Relaxed structures from a DFT study of SiBr3 adsorbed on Mo(110)

They can include metastable forms and reference structures, such as a clean host or a free molecule. Learned potentials proposed many of the starting structures, and made any amorphous part.

A slab (Br3Mo64Si), relaxed in rev-vdW-DF2 with the first 32 atoms held:
68
Lattice="10.9074 0 0 -3.6358 10.2836 0 0 0 25" pbc="T T F"
Mo 0 0 6
Mo 2.727 0 6
Mo 5.454 0 6
Mo 8.181 0 6
Mo -0.909 2.571 6
Mo 1.818 2.571 6
Mo 4.545 2.571 6
Mo 7.272 2.571 6
Mo -1.818 5.142 6
Mo 0.909 5.142 6
Mo 3.636 5.142 6
Mo 6.363 5.142 6
Mo -2.727 7.713 6
Mo 0 7.713 6
Mo 2.727 7.713 6
Mo 5.454 7.713 6
Mo 0.909 1.285 8.226
Mo 3.636 1.285 8.226
Mo 6.363 1.285 8.226
Mo 9.089 1.285 8.226
Mo 0 3.856 8.226
Mo 2.727 3.856 8.226
Mo 5.454 3.856 8.226
Mo 8.181 3.856 8.226
Mo -0.909 6.427 8.226
Mo 1.818 6.427 8.226
Mo 4.545 6.427 8.226
Mo 7.272 6.427 8.226
Mo -1.818 8.998 8.226
Mo 0.909 8.998 8.226
Mo 3.636 8.998 8.226
Mo 6.363 8.998 8.226
Mo 1.81 10.278 10.447
Mo 7.27 10.278 10.445
Mo 2.721 0.005 10.46
Mo -0.905 2.576 10.481
Mo 1.814 2.568 10.469
Mo 4.55 2.566 10.456
Mo 7.27 2.572 10.46
Mo -1.81 5.148 10.456
Mo 3.638 5.141 10.465
Mo 6.369 5.14 10.462
Mo 0.911 5.15 10.464
Mo -0.002 7.712 10.466
Mo 2.725 7.712 10.471
Mo 5.457 7.711 10.462
Mo 8.171 7.721 10.469
Mo 4.55 10.278 10.476
Mo 9.123 1.246 12.55
Mo 0.964 1.28 12.637
Mo 3.669 1.29 12.601
Mo 6.327 1.299 12.62
Mo -0.024 3.886 12.629
Mo 2.753 3.873 12.581
Mo 5.428 3.881 12.602
Mo 8.137 3.881 12.626
Mo -0.901 6.42 12.607
Mo 1.81 6.433 12.609
Mo 4.541 6.416 12.604
Mo 7.267 6.419 12.6
Mo -1.82 9.013 12.589
Mo 0.906 8.995 12.602
Mo 3.61 8.964 12.578
Mo 6.381 8.994 12.687
Br 7.775 2.212 14.804
Br 0.585 2.371 15.043
Br 6.088 9.253 15.373
Si 9.685 1.164 16.343

A slab (Br3Mo64Si), relaxed in rev-vdW-DF2 with the first 32 atoms held:
68
Lattice="10.9074 0 0 -3.6358 10.2836 0 0 0 25" pbc="T T F"
Mo 0 0 6
Mo 2.727 0 6
Mo 5.454 0 6
Mo 8.181 0 6
Mo -0.909 2.571 6
Mo 1.818 2.571 6
Mo 4.545 2.571 6
Mo 7.272 2.571 6
Mo -1.818 5.142 6
Mo 0.909 5.142 6
Mo 3.636 5.142 6
Mo 6.363 5.142 6
Mo -2.727 7.713 6
Mo 0 7.713 6
Mo 2.727 7.713 6
Mo 5.454 7.713 6
Mo 0.909 1.285 8.226
Mo 3.636 1.285 8.226
Mo 6.363 1.285 8.226
Mo 9.089 1.285 8.226
Mo 0 3.856 8.226
Mo 2.727 3.856 8.226
Mo 5.454 3.856 8.226
Mo 8.181 3.856 8.226
Mo -0.909 6.427 8.226
Mo 1.818 6.427 8.226
Mo 4.545 6.427 8.226
Mo 7.272 6.427 8.226
Mo -1.818 8.998 8.226
Mo 0.909 8.998 8.226
Mo 3.636 8.998 8.226
Mo 6.363 8.998 8.226
Mo -0.882 2.598 10.422
Mo 2.717 7.682 10.418
Mo 4.544 10.276 10.446
Mo -0.001 0.002 10.496
Mo 2.717 0.007 10.479
Mo 4.552 2.548 10.459
Mo 1.826 2.582 10.459
Mo 7.264 2.576 10.465
Mo 0.912 5.144 10.452
Mo 3.649 5.128 10.48
Mo 6.357 5.146 10.476
Mo 9.083 5.154 10.46
Mo -2.735 7.735 10.47
Mo -0.006 7.711 10.45
Mo 5.45 7.701 10.475
Mo 1.814 10.277 10.457
Mo 3.672 1.28 12.592
Mo 9.085 1.37 12.587
Mo 0.011 3.836 12.598
Mo 5.493 3.817 12.643
Mo 8.216 3.836 12.608
Mo 2.702 3.858 12.594
Mo -0.927 6.418 12.607
Mo 1.82 6.416 12.584
Mo 7.295 6.4 12.618
Mo 4.471 6.463 12.643
Mo -1.722 8.933 12.634
Mo 3.609 8.946 12.587
Mo 0.889 9.01 12.602
Mo 0.872 1.308 12.66
Mo 6.364 1.296 12.686
Mo 6.317 9.082 12.725
Si 8.074 0.06 14.411
Br 5.814 5.55 14.716
Br -2.871 9.867 14.747
Br 8.161 0.08 16.658

A slab (Br3Mo64Si), relaxed in rev-vdW-DF2 with the first 32 atoms held:
68
Lattice="10.9074 0 0 -3.6358 10.2836 0 0 0 25" pbc="T T F"
Mo 0 0 6
Mo 2.727 0 6
Mo 5.454 0 6
Mo 8.181 0 6
Mo -0.909 2.571 6
Mo 1.818 2.571 6
Mo 4.545 2.571 6
Mo 7.272 2.571 6
Mo -1.818 5.142 6
Mo 0.909 5.142 6
Mo 3.636 5.142 6
Mo 6.363 5.142 6
Mo -2.727 7.713 6
Mo 0 7.713 6
Mo 2.727 7.713 6
Mo 5.454 7.713 6
Mo 0.909 1.285 8.226
Mo 3.636 1.285 8.226
Mo 6.363 1.285 8.226
Mo 9.089 1.285 8.226
Mo 0 3.856 8.226
Mo 2.727 3.856 8.226
Mo 5.454 3.856 8.226
Mo 8.181 3.856 8.226
Mo -0.909 6.427 8.226
Mo 1.818 6.427 8.226
Mo 4.545 6.427 8.226
Mo 7.272 6.427 8.226
Mo -1.818 8.998 8.226
Mo 0.909 8.998 8.226
Mo 3.636 8.998 8.226
Mo 6.363 8.998 8.226
Mo -1.794 5.156 10.427
Mo 5.457 7.741 10.434
Mo 1.821 10.259 10.449
Mo 7.266 10.273 10.446
Mo 8.185 0.013 10.457
Mo 1.802 2.568 10.456
Mo 4.541 2.572 10.472
Mo 7.263 2.579 10.466
Mo 9.992 2.575 10.481
Mo 0.917 5.123 10.481
Mo 3.643 5.141 10.458
Mo 6.379 5.138 10.471
Mo -2.722 7.713 10.458
Mo 0.015 7.7 10.48
Mo 2.726 7.714 10.493
Mo -0.916 10.282 10.45
Mo 3.682 1.227 12.587
Mo 9.125 1.225 12.583
Mo 0.954 1.252 12.612
Mo 6.361 1.302 12.601
Mo -0.116 3.915 12.641
Mo 8.182 3.862 12.636
Mo -0.899 6.427 12.599
Mo 7.309 6.425 12.582
Mo 4.628 6.458 12.597
Mo -1.827 9.005 12.607
Mo 0.819 9.047 12.632
Mo 6.338 8.993 12.598
Mo 2.697 3.805 12.679
Mo 5.378 3.889 12.717
Mo 1.893 6.407 12.714
Mo 3.667 8.979 12.653
Si 3.77 5.153 14.47
Br 1.044 2.847 14.729
Br 6.866 2.867 14.732
Br 2.106 8.331 14.753

A slab (Br3Mo64Si), relaxed in rev-vdW-DF2 with the first 32 atoms held:
68
Lattice="10.9074 0 0 -3.6358 10.2836 0 0 0 25" pbc="T T F"
Mo 0 0 6
Mo 2.727 0 6
Mo 5.454 0 6
Mo 8.181 0 6
Mo -0.909 2.571 6
Mo 1.818 2.571 6
Mo 4.545 2.571 6
Mo 7.272 2.571 6
Mo -1.818 5.142 6
Mo 0.909 5.142 6
Mo 3.636 5.142 6
Mo 6.363 5.142 6
Mo -2.727 7.713 6
Mo 0 7.713 6
Mo 2.727 7.713 6
Mo 5.454 7.713 6
Mo 0.909 1.285 8.226
Mo 3.636 1.285 8.226
Mo 6.363 1.285 8.226
Mo 9.089 1.285 8.226
Mo 0 3.856 8.226
Mo 2.727 3.856 8.226
Mo 5.454 3.856 8.226
Mo 8.181 3.856 8.226
Mo -0.909 6.427 8.226
Mo 1.818 6.427 8.226
Mo 4.545 6.427 8.226
Mo 7.272 6.427 8.226
Mo -1.818 8.998 8.226
Mo 0.909 8.998 8.226
Mo 3.636 8.998 8.226
Mo 6.363 8.998 8.226
Mo 0.016 0.016 10.447
Mo 7.271 2.549 10.429
Mo 1.811 2.594 10.442
Mo 3.619 5.114 10.419
Mo 0.015 7.726 10.423
Mo 5.445 7.708 10.441
Mo 2.729 0.005 10.478
Mo -0.914 2.582 10.467
Mo 4.548 2.564 10.468
Mo 6.374 5.133 10.48
Mo 0.892 5.153 10.471
Mo 9.077 5.157 10.481
Mo 2.721 7.706 10.461
Mo 8.174 7.719 10.5
Mo 1.834 10.273 10.463
Mo 4.558 10.278 10.483
Mo 0.864 1.327 12.622
Mo 3.655 1.292 12.575
Mo 6.375 1.277 12.618
Mo 9.01 1.362 12.608
Mo 0.072 3.782 12.625
Mo 5.466 3.83 12.591
Mo 2.727 3.862 12.588
Mo 8.181 3.86 12.638
Mo -0.911 6.444 12.64
Mo 1.783 6.442 12.6
Mo 4.495 6.359 12.57
Mo -1.688 8.944 12.629
Mo 0.951 8.995 12.608
Mo 7.161 6.482 12.716
Mo 3.661 9.005 12.685
Mo 6.407 9.072 12.701
Si 5.278 7.703 14.428
Br 8.619 5.481 14.724
Br -2.932 9.988 14.7
Br 5.435 7.713 16.671

A slab (Br3Mo64Si), relaxed in rev-vdW-DF2 with the first 32 atoms held:
68
Lattice="10.9074 0 0 -3.6358 10.2836 0 0 0 25" pbc="T T F"
Mo 0 0 6
Mo 2.727 0 6
Mo 5.454 0 6
Mo 8.181 0 6
Mo -0.909 2.571 6
Mo 1.818 2.571 6
Mo 4.545 2.571 6
Mo 7.272 2.571 6
Mo -1.818 5.142 6
Mo 0.909 5.142 6
Mo 3.636 5.142 6
Mo 6.363 5.142 6
Mo -2.727 7.713 6
Mo 0 7.713 6
Mo 2.727 7.713 6
Mo 5.454 7.713 6
Mo 0.909 1.285 8.226
Mo 3.636 1.285 8.226
Mo 6.363 1.285 8.226
Mo 9.089 1.285 8.226
Mo 0 3.856 8.226
Mo 2.727 3.856 8.226
Mo 5.454 3.856 8.226
Mo 8.181 3.856 8.226
Mo -0.909 6.427 8.226
Mo 1.818 6.427 8.226
Mo 4.545 6.427 8.226
Mo 7.272 6.427 8.226
Mo -1.818 8.998 8.226
Mo 0.909 8.998 8.226
Mo 3.636 8.998 8.226
Mo 6.363 8.998 8.226
Mo 6.36 5.153 10.449
Mo 2.738 7.714 10.449
Mo 8.179 0.002 10.463
Mo 1.817 2.569 10.469
Mo 4.533 2.579 10.473
Mo 7.267 2.576 10.458
Mo 9.997 2.571 10.461
Mo 0.921 5.133 10.473
Mo 3.631 5.136 10.489
Mo 9.086 5.141 10.456
Mo -2.724 7.712 10.463
Mo 0.006 7.71 10.457
Mo 5.457 7.718 10.458
Mo -0.908 10.283 10.461
Mo 1.818 10.28 10.456
Mo 7.27 10.282 10.47
Mo 6.393 1.244 12.597
Mo 0.887 1.254 12.595
Mo 3.623 1.253 12.584
Mo 9.082 1.287 12.612
Mo -0.027 3.833 12.584
Mo 5.5 3.818 12.614
Mo 8.162 3.857 12.601
Mo -0.959 6.442 12.596
Mo 7.289 6.428 12.602
Mo 1.766 6.458 12.613
Mo 4.565 6.456 12.62
Mo -1.814 8.992 12.612
Mo 0.915 8.982 12.601
Mo 3.63 9.015 12.601
Mo 6.375 9.017 12.586
Mo 2.715 3.84 12.69
Br 4.316 3.089 14.921
Br 1.468 5.1 14.919
Br 4.714 6.675 15.338
Si 3.525 4.994 16.513
